Relaxed surfaces of LiAg2Sn (P63/mmc)

Miller indices refer to the conventional cell with roughly a = 4.6 Å, c = 8.2 Å. A slab's termination, or an adsorbate's site, needn't be the most stable one. Unless it was free, the lattice is the bulk crystal's, which may come from another functional.

A (11-20) slab (16 Ag, 8 Li and 8 Sn atoms), relaxed in RPBE:
32
Lattice="8.1617 0 0 0 8.482 0 0 0 21.4683" pbc="T T F"
Sn 2.63 2.12 7.134
Sn 5.531 6.361 7.134
Li 0 0 7.186
Li 0 4.241 7.186
Ag 5.336 0.724 7.307
Ag 5.336 3.517 7.307
Ag 2.826 4.965 7.307
Ag 2.826 7.758 7.307
Ag 1.396 0.731 9.549
Sn 6.842 2.12 9.488
Ag 1.396 3.51 9.549
Ag 6.765 4.972 9.549
Sn 1.32 6.361 9.488
Ag 6.765 7.751 9.549
Li 4.081 0 9.636
Li 4.081 4.241 9.636
Li 0 0 11.832
Li 0 4.241 11.832
Ag 5.477 0.731 11.919
Ag 5.477 3.51 11.919
Ag 2.685 4.972 11.919
Ag 2.685 7.751 11.919
Sn 2.761 2.12 11.98
Sn 5.4 6.361 11.98
Ag 1.255 0.724 14.161
Ag 1.255 3.517 14.161
Ag 6.907 4.965 14.161
Ag 6.907 7.758 14.161
Li 4.081 0 14.282
Sn 6.711 2.12 14.334
Li 4.081 4.241 14.282
Sn 1.45 6.361 14.334

A (11-20) slab with O added as an adsorbate (16 Ag, 8 Li, 1 O and 8 Sn atoms), relaxed in RPBE with the first 16 atoms held:
33
Lattice="8.1617 0 0 0 8.482 0 0 0 21.4683" pbc="T T F"
Li 0 0 5.936
Sn 2.63 2.12 5.884
Li 0 4.241 5.936
Sn 5.531 6.361 5.884
Ag 5.336 0.724 6.057
Ag 5.336 3.517 6.057
Ag 2.826 4.965 6.057
Ag 2.826 7.758 6.057
Sn 6.842 2.12 8.238
Sn 1.32 6.361 8.238
Ag 1.396 0.731 8.299
Ag 1.396 3.51 8.299
Ag 6.765 4.972 8.299
Ag 6.765 7.751 8.299
Li 4.081 0 8.386
Li 4.081 4.241 8.386
Sn 5.289 6.407 10.522
Ag 5.563 0.782 10.637
Sn 2.84 2.186 10.557
Li 0.024 3.243 10.619
Li 0.103 7.34 10.648
Ag 5.413 3.599 10.66
Ag 2.477 5.066 10.711
Ag 2.838 7.86 10.898
Ag 7.221 5.185 12.341
Ag 1.173 0.848 12.724
Ag 6.868 7.91 12.865
Sn 6.673 2.306 13.005
Ag 1.362 3.639 13.014
Sn 1.559 6.497 13.26
Li 4.258 4.189 13.497
Li 3.885 1.289 13.629
O 4.995 2.638 14.094

A (11-20) slab with O added as an adsorbate (16 Ag, 8 Li, 1 O and 8 Sn atoms), relaxed in RPBE with the first 16 atoms held:
33
Lattice="8.1617 0 0 0 8.482 0 0 0 21.4683" pbc="T T F"
Li 0 0 5.936
Sn 2.63 2.12 5.884
Li 0 4.241 5.936
Sn 5.531 6.361 5.884
Ag 5.336 0.724 6.057
Ag 5.336 3.517 6.057
Ag 2.826 4.965 6.057
Ag 2.826 7.758 6.057
Sn 6.842 2.12 8.238
Sn 1.32 6.361 8.238
Ag 1.396 0.731 8.299
Ag 1.396 3.51 8.299
Ag 6.765 4.972 8.299
Ag 6.765 7.751 8.299
Li 4.081 0 8.386
Li 4.081 4.241 8.386
Li 0.006 0.363 10.595
Ag 5.434 0.715 10.618
Ag 5.437 3.521 10.619
Li 0.005 3.928 10.592
Sn 5.372 6.36 10.634
Ag 2.656 4.956 10.709
Ag 2.644 7.76 10.702
Sn 2.815 2.115 10.771
Ag 6.807 4.955 12.81
Ag 6.816 7.762 12.798
Sn 6.717 2.118 12.983
Sn 1.262 6.358 12.957
Ag 1.125 0.664 13.068
O 3.018 2.113 13.064
Ag 1.121 3.569 13.059
Li 4.053 0.627 13.178
Li 4.053 3.599 13.186

A (11-20) slab (16 Ag, 8 Li and 8 Sn atoms), relaxed in RPBE with the first 16 atoms held:
32
Lattice="8.1617 0 0 0 8.482 0 0 0 21.4683" pbc="T T F"
Li 0 0 5.936
Sn 2.63 2.12 5.884
Li 0 4.241 5.936
Sn 5.531 6.361 5.884
Ag 5.336 0.724 6.057
Ag 5.336 3.517 6.057
Ag 2.826 4.965 6.057
Ag 2.826 7.758 6.057
Sn 6.842 2.12 8.238
Sn 1.32 6.361 8.238
Ag 1.396 0.731 8.299
Ag 1.396 3.51 8.299
Ag 6.765 4.972 8.299
Ag 6.765 7.751 8.299
Li 4.081 0 8.386
Li 4.081 4.241 8.386
Sn 5.235 6.395 10.55
Sn 2.93 2.155 10.55
Ag 5.731 0.762 10.666
Li 0.033 2.957 10.704
Ag 5.468 3.557 10.693
Ag 2.43 5.004 10.664
Li 8.133 7.209 10.702
Ag 2.698 7.799 10.695
Ag 1.046 0.875 12.501
Ag 7.122 5.117 12.495
Li 3.995 0.353 12.997
Ag 1.344 3.631 12.99
Li 4.169 4.593 12.993
Ag 6.821 7.873 12.99
Sn 6.583 2.263 13.206
Sn 1.581 6.503 13.205

A (11-20) slab with CO added as an adsorbate (16 Ag, 1 C, 8 Li, 1 O and 8 Sn atoms), relaxed in RPBE with the first 16 atoms held:
34
Lattice="8.1617 0 0 0 8.482 0 0 0 21.4683" pbc="T T F"
Li 0 0 5.936
Sn 2.63 2.12 5.884
Li 0 4.241 5.936
Sn 5.531 6.361 5.884
Ag 5.336 0.724 6.057
Ag 5.336 3.517 6.057
Ag 2.826 4.965 6.057
Ag 2.826 7.758 6.057
Sn 6.842 2.12 8.238
Sn 1.32 6.361 8.238
Ag 1.396 0.731 8.299
Ag 1.396 3.51 8.299
Ag 6.765 4.972 8.299
Ag 6.765 7.751 8.299
Li 4.081 0 8.386
Li 4.081 4.241 8.386
Sn 2.927 2.092 10.529
Sn 5.232 6.325 10.539
Ag 5.439 0.677 10.737
Li 0.022 1.276 10.687
Ag 5.743 3.469 10.656
Ag 2.697 4.934 10.679
Li 8.13 5.453 10.681
Ag 2.446 7.73 10.693
Ag 7.14 7.57 12.436
Ag 1.07 3.36 12.483
Ag 1.303 0.606 12.993
Li 4.016 3.893 12.958
Ag 6.836 4.829 12.989
Li 4.19 8.07 13.116
Sn 6.621 1.974 13.199
Sn 1.553 6.199 13.194
C 4.407 8.035 15.257
O 4.49 8.01 16.398

A (11-20) slab with CO added as an adsorbate (16 Ag, 1 C, 8 Li, 1 O and 8 Sn atoms), relaxed in RPBE with the first 16 atoms held:
34
Lattice="8.1617 0 0 0 8.482 0 0 0 21.4683" pbc="T T F"
Li 0 0 5.936
Sn 2.63 2.12 5.884
Li 0 4.241 5.936
Sn 5.531 6.361 5.884
Ag 5.336 0.724 6.057
Ag 5.336 3.517 6.057
Ag 2.826 4.965 6.057
Ag 2.826 7.758 6.057
Sn 6.842 2.12 8.238
Sn 1.32 6.361 8.238
Ag 1.396 0.731 8.299
Ag 1.396 3.51 8.299
Ag 6.765 4.972 8.299
Ag 6.765 7.751 8.299
Li 4.081 0 8.386
Li 4.081 4.241 8.386
Sn 5.238 6.352 10.514
Ag 5.5 0.73 10.636
Sn 2.933 2.086 10.576
Ag 2.434 7.706 10.637
Li 0.048 1.354 10.676
Ag 2.715 4.91 10.711
Li 8.111 5.423 10.742
Ag 5.79 3.543 10.761
Ag 7.223 7.622 12.336
Ag 0.958 3.434 12.54
Ag 1.393 0.668 12.938
Li 4.208 8.234 12.928
Li 3.924 3.754 13.008
Sn 6.591 1.952 13.181
Ag 6.729 4.924 13.175
Sn 1.628 6.257 13.181
C 6.174 5.399 15.22
O 6.254 5.507 16.361
